Relaxed surfaces of Zn2Tl3Ta3O14 (R-3m)

Miller indices refer to the conventional cell with roughly a = 7.4 Å, c = 17.6 Å. A slab's termination, or an adsorbate's site, needn't be the most stable one. Unless it was free, the lattice is the bulk crystal's, which may come from another functional.

A (11-20) slab (42 O, 9 Ta, 9 Tl and 6 Zn atoms), relaxed in r2SCAN+rVV10 with the first 22 atoms held:
66
Lattice="7.2345 0 0 -0.1811 10.2934 0 0 0 24.4597" pbc="T T F"
Tl 0 0 11.112
Zn 3.617 0 11.112
O 5.159 1.111 11.112
O 2.014 2.026 11.112
O 5.449 4.057 11.112
Ta -0.091 5.147 11.112
Zn 3.527 5.147 11.112
O 1.605 6.237 11.112
O 5.039 8.267 11.112
O 1.894 9.183 11.112
O 0.569 4.032 12.539
O 6.484 6.262 12.539
Ta 1.763 2.573 12.943
Tl 5.381 2.573 12.943
O 3.365 3.793 12.851
O 3.688 6.5 12.851
Tl 1.673 7.72 12.943
Ta 5.29 7.72 12.943
O 0.161 1.354 13.036
O 6.892 8.94 13.036
O 2.957 1.115 13.347
O 4.096 9.178 13.347
O 5.358 0.176 6.916
O 1.695 10.117 6.916
O 1.971 3.35 7.424
O 5.083 6.943 7.424
Zn 0 0 7.594
Ta 3.617 0 7.559
O 5.519 4.074 7.78
Tl 3.527 5.147 7.791
O 1.535 6.22 7.78
Zn -0.091 5.147 7.93
O 3.4 1.341 8.818
O 3.654 8.953 8.818
O 0.197 1.377 9.078
Ta 1.798 2.647 9.123
Ta 5.256 7.647 9.123
O 6.856 8.917 9.078
Tl 5.359 2.644 9.408
Tl 1.695 7.649 9.408
O 3.256 3.822 9.679
O 0.52 3.995 9.652
O 6.534 6.299 9.652
O 3.797 6.471 9.679
Zn -0.091 5.147 14.333
O 5.253 1.078 14.65
O 5.646 4.061 14.574
O 1.407 6.233 14.574
O 1.801 9.215 14.65
Zn 0 0 14.741
Tl 3.527 5.147 14.719
O 1.454 3.42 14.797
O 5.6 6.873 14.797
Ta 3.617 0 14.905
O 2.745 0.966 16.326
O 0.111 1.515 16.261
Tl 5.562 2.607 16.325
Tl 1.491 7.687 16.325
O 6.943 8.779 16.261
O 4.309 9.328 16.326
O 3.683 3.524 16.442
O 3.37 6.769 16.442
Ta 1.783 2.65 16.503
Ta 5.271 7.643 16.503
O 1.093 3.579 17.818
O 5.96 6.714 17.818

A (11-20) slab (70 O, 15 Ta, 15 Tl and 10 Zn atoms), relaxed in r2SCAN+rVV10 with the first 44 atoms held:
110
Lattice="7.2345 0 0 -0.1811 10.2934 0 0 0 31.7842" pbc="T T F"
O 0.569 4.032 12.539
O 6.484 6.262 12.539
Ta 1.763 2.573 12.943
Tl 5.381 2.573 12.943
O 3.365 3.793 12.851
O 3.688 6.5 12.851
Tl 1.673 7.72 12.943
Ta 5.29 7.72 12.943
O 0.161 1.354 13.036
O 6.892 8.94 13.036
O 2.957 1.115 13.347
O 4.096 9.178 13.347
Zn 0 0 14.774
Ta 3.617 0 14.774
O 5.313 1.09 14.774
O 1.512 3.121 14.774
O 5.602 4.036 14.774
Zn -0.091 5.147 14.774
Tl 3.527 5.147 14.774
O 1.451 6.258 14.774
O 5.541 7.173 14.774
O 1.741 9.203 14.774
O 2.957 1.115 16.202
O 4.096 9.178 16.202
O 0.161 1.354 16.513
O 6.892 8.94 16.513
Ta 1.763 2.573 16.606
Tl 5.381 2.573 16.606
Tl 1.673 7.72 16.606
Ta 5.29 7.72 16.606
O 3.365 3.793 16.698
O 3.688 6.5 16.698
O 0.569 4.032 17.01
O 6.484 6.262 17.01
Tl 0 0 18.437
Zn 3.617 0 18.437
O 5.159 1.111 18.437
O 2.014 2.026 18.437
O 5.449 4.057 18.437
Ta -0.091 5.147 18.437
Zn 3.527 5.147 18.437
O 1.605 6.237 18.437
O 5.039 8.267 18.437
O 1.894 9.183 18.437
O 5.353 0.145 6.905
O 1.7 10.148 6.905
O 2.025 3.405 7.469
O 5.029 6.888 7.469
Zn 0 0 7.578
Ta 3.617 0 7.564
O 5.523 4.068 7.85
O 1.531 6.225 7.85
Tl 3.527 5.147 7.88
Zn -0.091 5.147 7.986
O 3.425 1.372 8.793
O 3.629 8.921 8.793
O 0.191 1.395 9.047
O 6.863 8.899 9.047
Ta 1.807 2.64 9.148
Ta 5.247 7.653 9.148
Tl 5.349 2.654 9.453
Tl 1.704 7.639 9.453
O 0.53 3.996 9.682
O 6.524 6.297 9.682
O 3.248 3.812 9.805
O 3.805 6.481 9.805
Tl 0 0 11.095
O 5.185 1.113 11.12
O 1.943 1.917 11.084
Ta -0.091 5.147 11.15
O 5.11 8.376 11.084
O 1.868 9.18 11.12
O 5.493 4.059 11.247
O 1.561 6.235 11.247
Zn 3.527 5.147 11.28
Zn 3.617 0 11.374
O 0.558 3.991 19.818
O 6.495 6.302 19.818
O 3.301 3.811 20.027
O 3.753 6.483 20.027
Tl 5.338 2.499 20.18
Tl 1.716 7.795 20.18
O 0.199 1.35 20.34
Ta 1.804 2.551 20.305
Ta 5.249 7.742 20.305
O 6.854 8.943 20.34
O 2.967 1.289 21.083
O 4.087 9.004 21.083
Zn -0.091 5.147 21.509
O 5.649 3.978 21.727
O 1.404 6.316 21.727
Tl 3.527 5.147 21.933
Zn 0 0 22.077
O 5.315 0.903 22.103
O 1.483 3.536 22.102
O 5.571 6.757 22.102
O 1.739 9.391 22.103
Ta 3.617 0 22.554
O 0.182 1.617 23.59
Tl 5.598 2.652 23.566
O 3.748 3.608 23.642
O 3.306 6.686 23.642
Tl 1.455 7.641 23.566
O 6.871 8.676 23.59
Ta 1.837 2.733 23.822
Ta 5.217 7.56 23.822
O 2.901 1.099 23.944
O 4.152 9.194 23.944
O 1.259 3.746 25.113
O 5.795 6.547 25.113

A (12-32) slab (112 O, 24 Ta, 24 Tl and 16 Zn atoms), relaxed in r2SCAN+rVV10 with the first 66 atoms held:
176
Lattice="10.295 0 0 -4.9566 11.4515 0 0 0 33.4044" pbc="T T F"
O 6.562 6.209 13.301
Tl 2.606 4.641 13.732
Ta 7.753 4.641 13.732
Tl 0.127 10.367 13.732
Ta 5.275 10.367 13.732
O 8.944 3.074 14.164
O 1.351 2.723 14.283
O 6.335 8.743 14.281
O -1.02 8.42 14.39
O 2.118 8.425 14.388
O 6.274 3.664 14.489
Ta 2.542 1.215 14.889
Tl 7.689 1.215 14.889
O 4.021 2.451 14.898
Zn 0.064 6.94 14.889
Zn 5.211 6.94 14.889
O -3.894 11.43 14.88
O 4.148 10.217 15.289
O -1.99 5.456 15.39
O 1.147 5.461 15.388
O 4.088 5.138 15.498
O -1.223 11.158 15.496
O 1.478 10.807 15.614
Tl 0 3.514 16.046
Ta 5.147 3.514 16.046
Tl -2.478 9.239 16.046
Ta 2.669 9.239 16.046
O 3.861 7.672 16.477
O 6.207 1.889 16.594
O 6.562 7.321 16.596
O 1.99 1.572 16.701
O 9.148 1.566 16.703
O 1.19 8.262 16.802
Zn 5.084 0.087 17.202
Zn 10.231 0.087 17.202
O 6.274 4.577 17.193
Tl 2.606 5.813 17.202
Ta 7.753 5.813 17.202
O -1.063 7.049 17.212
O 4.021 3.363 17.603
O -3.937 10.059 17.702
O 3.221 10.054 17.704
O -1.351 4.304 17.809
O -0.996 9.736 17.811
O 1.351 3.953 17.928
Ta 2.542 2.386 18.359
Tl 7.689 2.386 18.359
Ta 0.064 8.112 18.359
Tl 5.211 8.112 18.359
O 3.733 0.818 18.791
O 6.434 0.467 18.909
O 1.124 6.487 18.907
O 4.064 6.164 19.016
O 7.201 6.17 19.015
O 1.063 1.408 19.115
O 9.105 0.195 19.525
Zn 0 4.685 19.516
Zn 5.147 4.685 19.516
O 1.19 9.175 19.506
Tl -2.478 10.411 19.516
Ta 2.669 10.411 19.516
O -1.063 7.961 19.916
O 3.094 3.2 20.017
O 6.231 3.206 20.015
O -1.124 2.882 20.124
O 3.861 8.902 20.122
O -3.339 9.548 7.01
O 3.847 0.233 7.595
O 6.646 0.807 7.644
O -1.444 5.936 7.814
O 3.853 6.317 7.815
O 4.726 2.958 8.022
O 2.027 8.401 8.238
Ta -2.283 10.307 8.178
Tl 2.284 10.396 8.217
Zn 4.809 4.789 8.395
Zn -0.499 4.436 8.463
O 8.402 2.912 8.62
Ta 5.081 1.294 8.667
O 0.88 3.051 8.865
O -1.198 9 8.926
Ta 2.659 6.854 9.114
Tl -2.426 6.996 9.22
Tl -0.279 1.358 9.462
O 1.042 5.955 9.62
O 6.341 4.973 9.665
O -3.389 10.853 9.659
O 4.048 10.878 9.767
O 0.859 10.966 9.861
O 3.582 1.206 10.131
O 3.584 5.155 10.06
O 6.085 2.115 10.227
Ta 7.469 3.426 10.163
O -1.277 4.735 10.445
Tl 2.416 3.376 10.451
O 3.349 7.782 10.613
Zn -0.061 9.336 10.562
Zn 5.352 9.536 10.591
O 6.453 7.835 10.695
O -0.905 7.515 11.114
O 8.669 2.032 11.165
Ta 2.51 0.211 11.383
Tl 7.379 0.212 11.391
O 1.143 1.614 11.366
Ta 0.014 5.764 11.38
Tl 5.193 5.701 11.558
O -1.317 10.114 11.914
O 1.059 4.237 12.031
O 7.065 3.893 12.079
O 1.489 9.603 12.076
O -3.887 10.538 12.143
O 4.015 3.79 12.292
O 1.373 6.801 12.346
O 4.243 9.299 12.457
Tl -2.501 8.085 12.61
Ta 2.72 8.085 12.557
Zn -0.167 2.298 12.717
Zn 5.178 2.472 12.902
O 3.129 0.957 13.023
O -1.022 5.648 13.021
O 6.165 0.893 13.181
O 9.114 0.479 13.285
O 3.915 6.662 13.251
O 6.591 8.523 20.281
Tl 5.11 1.247 20.634
Tl 2.621 6.893 20.595
Ta -0.074 1.28 20.652
Ta -2.608 6.976 20.785
O -1.311 5.403 20.919
O -3.982 11.087 21.064
O -0.976 10.678 21.153
O 1.497 4.98 21.322
Zn 0.063 9.158 21.382
O 2.189 10.709 21.364
O 6.216 5.98 21.457
Zn 5.323 9.389 21.66
O 1.069 2.326 21.794
Tl 7.738 3.632 21.801
Ta 2.659 3.495 21.863
O 4.243 4.429 22.143
O 1.116 7.799 22.095
O 3.664 1.751 22.242
O 9.211 1.041 22.32
O 6.672 1.75 22.433
O 3.87 7.015 22.407
O -1.866 7.505 22.561
Tl 2.515 0.053 22.791
Tl -0.1 5.97 22.786
Ta 7.623 0.205 22.978
O 3.978 9.88 23.123
Ta 5.274 5.708 23.243
O -3.362 9.618 23.164
O -0.888 3.969 23.528
O 6.656 4.463 23.607
O 0.909 10.782 23.585
Zn 0.253 2.43 23.719
Tl 2.652 8.099 23.729
O 2.09 3.52 23.831
O 6.024 7.276 23.928
O 1.08 0.852 24.354
O 1.314 6.283 24.489
Ta -2.689 8.244 24.495
O 8.175 0.333 24.837
Tl 5.283 10.564 24.815
O 4.215 5.405 24.866
O -1.085 9.358 24.989
Ta 2.405 4.865 25.122
O -1.911 6.638 25.208
Ta 0.581 10.167 25.284
Tl 8.087 4.613 25.396
O 1.978 8.96 25.531
O -3.773 9.114 25.778
Zn 7.071 1.419 26.084
O 5.684 0.183 26.38
O 7.807 3.011 26.543
O 1.924 4.337 26.705
